Relaxed structures: Pnma CaMnO3(100) on Pm-3m Sr3BiN(110)

1 cell of CaMnO3(100) on 1 of Sr3BiN(110), with [001] along [001]; the film is strained by −0.6% and −0.7% in the plane and +0.5% along its normal. The learned potential PET-MAD placed the film on the substrate, for up to three pairs of terminations. DFT then relaxed up to 6 Å on each side of the interface, with the rest of the substrate held and the rest of the film rigid, and the same atoms of each slab alone.

The interface (6 Bi, 18 Ca, 18 Mn, 6 N, 54 O and 18 Sr atoms), relaxed in r2SCAN+rVV10:
120
Lattice="5.2091 0 0 0 7.3668 0 0 0 60.48" pbc="T T F"
Sr 2.605 2.093 7.003
Sr 0.003 7.148 8.326
N 2.601 0.215 8.396
Bi 0.001 3.574 8.534
Sr 2.607 5.397 10.062
Sr 2.605 1.712 10.412
Bi 0 0 12.089
Sr 0 3.683 12.089
N 2.605 3.683 12.089
Sr 2.605 1.842 13.931
Sr 2.605 5.525 13.931
Sr 0 0 15.773
N 2.605 0 15.773
Bi 0 3.683 15.773
Sr 2.605 1.842 17.614
Sr 2.605 5.525 17.614
Bi 0 0 19.456
Sr 0 3.683 19.456
N 2.605 3.683 19.456
Sr 2.605 1.842 21.298
Sr 2.605 5.525 21.298
Bi 5.186 3.644 23.043
N 2.581 7.329 23.099
Sr 5.184 7.36 23.128
Sr 2.536 5.398 24.91
Sr 2.548 1.737 25.106
Bi 0.048 7.288 26.538
N 2.493 3.827 26.733
Sr 4.993 3.461 27.543
Sr 2.788 6.011 28.418
O 3.921 4.1 29.721
O 3.867 0.144 29.977
O 1.932 5.804 30.646
O 2.475 2.109 30.986
Mn 2.419 3.981 30.951
Mn 2.439 0.244 31.081
Ca 4.806 2.109 31.135
Ca 4.917 5.794 31.297
O 0.815 0.434 32.115
O 0.873 3.79 32.092
O 3.451 0.003 32.627
O 3.543 4.206 32.562
Ca 2.308 2.138 33.459
Mn 5.007 0.256 33.718
O 4.662 2.113 33.667
Mn 5 3.981 33.702
O 0.138 5.798 33.68
Ca 2.447 5.761 33.964
O 1.325 0.535 34.808
O 1.334 3.696 34.814
O 3.935 4.192 35.245
O 3.932 0.019 35.257
Ca 5.054 2.105 36.141
O 2.077 5.788 36.302
Mn 2.41 0.263 36.355
O 2.742 2.105 36.407
Mn 2.409 3.946 36.354
Ca 4.973 5.788 36.568
O 0.891 0.5 37.464
O 0.891 3.709 37.466
O 3.496 0.027 37.898
O 3.496 4.182 37.898
Ca 2.369 2.105 38.795
Mn 5.014 0.263 39.009
Mn 5.014 3.947 39.007
O 0.137 5.788 38.955
O 4.681 2.104 39.061
Ca 2.45 5.788 39.221
O 1.324 0.499 40.117
O 1.322 3.71 40.119
O 3.928 0.027 40.552
O 3.927 4.183 40.551
Ca 5.054 2.105 41.448
O 2.077 5.788 41.609
Mn 2.41 0.263 41.662
O 2.742 2.105 41.714
Mn 2.409 3.946 41.661
Ca 4.973 5.788 41.874
O 0.891 0.5 42.77
O 0.891 3.709 42.772
O 3.496 0.027 43.205
O 3.496 4.182 43.204
Ca 2.369 2.105 44.101
Mn 5.014 0.263 44.316
Mn 5.014 3.947 44.313
O 0.137 5.788 44.261
O 4.681 2.104 44.368
Ca 2.45 5.788 44.528
O 1.324 0.499 45.423
O 1.322 3.71 45.426
O 3.928 0.027 45.859
O 3.927 4.183 45.857
Ca 5.054 2.105 46.754
O 2.077 5.788 46.915
Mn 2.41 0.263 46.968
O 2.742 2.105 47.02
Mn 2.409 3.946 46.967
Ca 4.973 5.788 47.181
O 0.9 0.512 48.071
O 0.9 3.698 48.072
O 3.523 0.022 48.518
O 3.524 4.187 48.517
Ca 2.403 2.105 49.348
Mn 5.025 0.273 49.65
Mn 5.024 3.937 49.649
O 0.158 5.789 49.576
O 4.684 2.104 49.725
Ca 2.499 5.787 49.844
O 1.397 0.5 50.624
O 1.395 3.709 50.625
O 4.002 0.021 51.279
O 4.003 4.19 51.277
Mn 2.338 0.324 52.174
Mn 2.336 3.886 52.175
Ca 5.137 2.106 52.264
O 2.333 5.785 52.291
O 2.891 2.105 52.362
Ca 5.167 5.789 52.708
O 1.011 0.377 53.313
O 1.008 3.83 53.314

The strained slab of Pnma CaMnO3(100) alone (18 Ca, 18 Mn and 54 O atoms), relaxed in r2SCAN+rVV10:
90
Lattice="5.2091 0 0 0 7.3668 0 0 0 38.4" pbc="T T F"
O 3.757 3.575 7.615
O 3.746 7.019 7.616
Ca 4.74 1.613 8.377
O 1.9 5.292 8.486
O 2.361 1.618 8.608
Mn 2.393 3.513 8.658
Mn 2.385 7.08 8.662
Ca 4.818 5.296 8.755
O 0.613 3.239 9.664
O 0.62 7.352 9.656
O 3.214 3.696 10.225
O 3.216 6.899 10.223
Ca 2.116 1.615 11.01
Mn 4.835 3.451 11.221
O 5.135 5.299 11.165
Mn 4.835 7.143 11.222
O 4.456 1.612 11.276
Ca 2.224 5.298 11.524
O 1.113 0.028 12.345
O 1.112 3.201 12.347
O 3.726 3.711 12.794
O 3.725 6.885 12.795
Ca 4.864 1.616 13.683
O 1.887 5.298 13.844
O 2.552 1.615 13.948
Mn 2.219 3.457 13.896
Mn 2.22 7.141 13.897
Ca 4.783 5.299 14.109
O 0.701 0.011 15.005
O 0.702 3.22 15.007
O 3.306 3.693 15.439
O 3.306 6.905 15.44
Ca 2.179 1.615 16.336
Mn 4.824 3.457 16.548
O 5.156 5.299 16.496
O 4.492 1.615 16.602
Mn 4.824 7.14 16.55
Ca 2.26 5.299 16.762
O 1.134 0.009 17.658
O 1.132 3.221 17.661
O 3.737 3.693 18.092
O 3.738 6.904 18.093
Ca 4.864 1.616 18.989
Mn 2.219 3.457 19.202
O 1.887 5.298 19.15
Mn 2.22 7.141 19.203
O 2.552 1.615 19.255
Ca 4.783 5.299 19.416
O 0.701 0.011 20.312
O 0.702 3.22 20.314
O 3.306 3.693 20.746
O 3.306 6.905 20.746
Ca 2.179 1.615 21.643
O 5.156 5.299 21.802
O 4.492 1.615 21.909
Mn 4.824 3.457 21.855
Mn 4.824 7.14 21.857
Ca 2.26 5.299 22.069
O 1.134 0.009 22.965
O 1.132 3.221 22.967
O 3.737 3.693 23.398
O 3.738 6.904 23.4
Ca 4.864 1.616 24.296
Mn 2.219 3.457 24.509
O 1.887 5.298 24.457
Mn 2.22 7.141 24.51
O 2.552 1.615 24.561
Ca 4.783 5.299 24.722
O 0.71 0.023 25.612
O 0.71 3.209 25.614
O 3.334 3.697 26.058
O 3.333 6.9 26.059
Ca 2.213 1.616 26.889
O 5.177 5.299 27.117
Mn 4.835 3.447 27.191
Mn 4.835 7.151 27.191
O 4.494 1.615 27.266
Ca 2.309 5.298 27.385
O 1.207 0.01 28.165
O 1.205 3.22 28.166
O 3.813 3.701 28.819
O 3.812 6.898 28.821
Mn 2.146 3.397 29.716
Mn 2.148 7.202 29.715
Ca 4.947 1.617 29.805
O 2.143 5.296 29.833
O 2.701 1.616 29.903
Ca 4.977 5.3 30.249
O 0.818 3.341 30.855
O 0.821 7.255 30.855
